Relaxed surfaces of Ba2Zn3Ge5 (P-4m2)

Miller indices refer to the conventional cell with roughly a = 4.5 Å, c = 10.6 Å. A slab's termination, or an adsorbate's site, needn't be the most stable one. Unless it was free, the lattice is the bulk crystal's, which may come from another functional.

A (001) slab (4 Ba, 10 Ge and 6 Zn atoms), relaxed in r2SCAN with the first 6 atoms held:
20
Lattice="6.6346 0 0 0 6.6346 0 0 0 25.8799" pbc="T T F"
Ge 4.976 1.659 11.633
Ge 1.659 4.976 11.633
Ba 1.659 1.659 12.862
Ba 4.976 4.976 12.862
Ge 4.976 1.659 14.217
Ge 1.659 4.976 14.217
Ba 4.976 1.659 8.026
Ge 1.659 1.659 9.054
Ge 4.976 4.976 9.054
Zn 0.135 3.452 10.199
Zn 3.182 6.499 10.199
Zn 3.227 3.408 10.309
Zn 0.091 6.544 10.309
Ge 6.583 0.051 15.483
Ge 3.369 3.266 15.483
Zn 3.406 0.089 15.565
Zn 6.546 3.229 15.565
Ge 1.659 1.659 16.79
Ge 4.976 4.976 16.79
Ba 1.659 4.976 17.812

A (001) slab with N added as an adsorbate (4 Ba, 10 Ge, 1 N and 6 Zn atoms), relaxed in r2SCAN with the first 13 atoms held:
21
Lattice="6.6346 0 0 0 6.6346 0 0 0 25.8799" pbc="T T F"
Ba 1.659 4.976 6.818
Ge 1.659 1.659 7.84
Ge 4.976 4.976 7.84
Zn 3.406 0.089 9.064
Ge 6.583 0.051 9.147
Zn 6.546 3.229 9.064
Ge 3.369 3.266 9.147
Ge 4.976 1.659 10.413
Ge 1.659 4.976 10.413
Ba 1.659 1.659 11.768
Ba 4.976 4.976 11.768
Ge 4.976 1.659 12.997
Ge 1.659 4.976 12.997
Zn 0.044 6.555 14.212
Zn 0.065 3.385 14.251
Zn 3.639 3.65 14.448
Zn 3.612 6.217 14.496
N 0.776 1.643 14.997
Ge 2.558 1.626 15.343
Ge 5.386 4.953 15.765
Ba 5.519 1.633 16.71
